Relaxed crystal structures

Ca3GaAs3 (Pnma), relaxed in r2SCANh:
{"group": "Pnma", "cell": {"a": 12.207, "b": 4.19, "c": 13.422}, "sites": [["Ca", "4c", 0.0648, 0.25, 0.1082], ["Ca", "4c", 0.2731, 0.25, 0.2848], ["Ca", "4c", 0.3526, 0.25, 0.9993], ["Ga", "4c", 0.0626, 0.25, 0.7025], ["As", "4c", 0.0417, 0.25, 0.3503], ["As", "4c", 0.1057, 0.25, 0.8861], ["As", "4c", 0.2481, 0.25, 0.6228]]}

CaSb2O6 (P-31m), relaxed in r2SCANh:
{"group": "P-31m", "cell": {"a": 5.239, "c": 5.023}, "sites": [["Ca", "1a", 0, 0, 0], ["Sb", "2d", "1/3", "2/3", 0.5], ["O", "6k", 0.3685, 0, 0.2843]]}

CaB2O4 (Pbcn), relaxed in r2SCANh:
{"group": "Pbcn", "cell": {"a": 11.579, "b": 4.275, "c": 6.191}, "sites": [["Ca", "4c", 0, 0.226, 0.25], ["B", "8d", 0.1924, 0.3287, 0.6263], ["O", "8d", 0.0864, 0.2281, 0.5905], ["O", "8d", 0.2081, 0.3484, 0.1496]]}

Ca3(BO3)2 (R-3c), relaxed in r2SCANh:
{"group": "R-3c", "cell": {"a": 8.61, "c": 11.771}, "sites": [["Ca", "18e", 0.3586, 0, 0.25], ["B", "12c", 0, 0, 0.1174], ["O", "36f", 0.013, 0.1662, 0.385]]}

Ho3GaO6 (Cmc21), relaxed in r2SCANh:
{"group": "Cmc2_1", "cell": {"a": 8.761, "b": 10.979, "c": 5.362}, "sites": [["Ho", "4a", 0, 0.1021, 0], ["Ho", "8b", 0.1929, 0.3948, 0.048], ["Ga", "4a", 0, 0.3066, 0.5787], ["O", "4a", 0, 0.2842, 0.2412], ["O", "4a", 0, 0.4611, 0.7225], ["O", "8b", 0.1583, 0.2359, 0.7581], ["O", "8b", 0.1604, 0.0168, 0.2747]]}

Ca3WO6 (P21/c), relaxed in r2SCANh:
{"group": "P2_1/c", "cell": {"a": 5.519, "b": 5.802, "c": 9.678, "beta": 124.48}, "sites": [["Ca", "2a", 0, 0, 0], ["Ca", "4e", 0.2267, 0.0583, 0.7433], ["W", "2d", 0.5, 0, 0.5], ["O", "4e", 0.1667, 0.1754, 0.4498], ["O", "4e", 0.2612, 0.7256, 0.4282], ["O", "4e", 0.391, 0.0544, 0.2757]]}

CaSiO3 (P-1), relaxed in r2SCANh:
{"group": "P-1", "cell": {"a": 7.065, "b": 7.306, "c": 7.913, "alpha": 103.41, "beta": 95.33, "gamma": 90.06}, "sites": [["Ca", "2i", 0.0289, 0.2508, 0.0053], ["Ca", "2i", 0.2603, 0.9234, 0.6995], ["Ca", "2i", 0.2634, 0.4293, 0.704], ["Si", "2i", 0.2303, 0.5461, 0.3151], ["Si", "2i", 0.2309, 0.112, 0.3149], ["Si", "2i", 0.4434, 0.7764, 0.1032], ["O", "2i", 0.0349, 0.5633, 0.1984], ["O", "2i", 0.036, 0.0361, 0.1965], ["O", "2i", 0.2351, 0.1266, 0.518], ["O", "2i", 0.236, 0.6325, 0.5196], ["O", "2i", 0.2722, 0.3207, 0.2801], ["O", "2i", 0.3, 0.7311, 0.929], ["O", "2i", 0.3302, 0.2266, 0.902], ["O", "2i", 0.406, 0.6294, 0.2295], ["O", "2i", 0.4072, 0.9875, 0.2272]]}
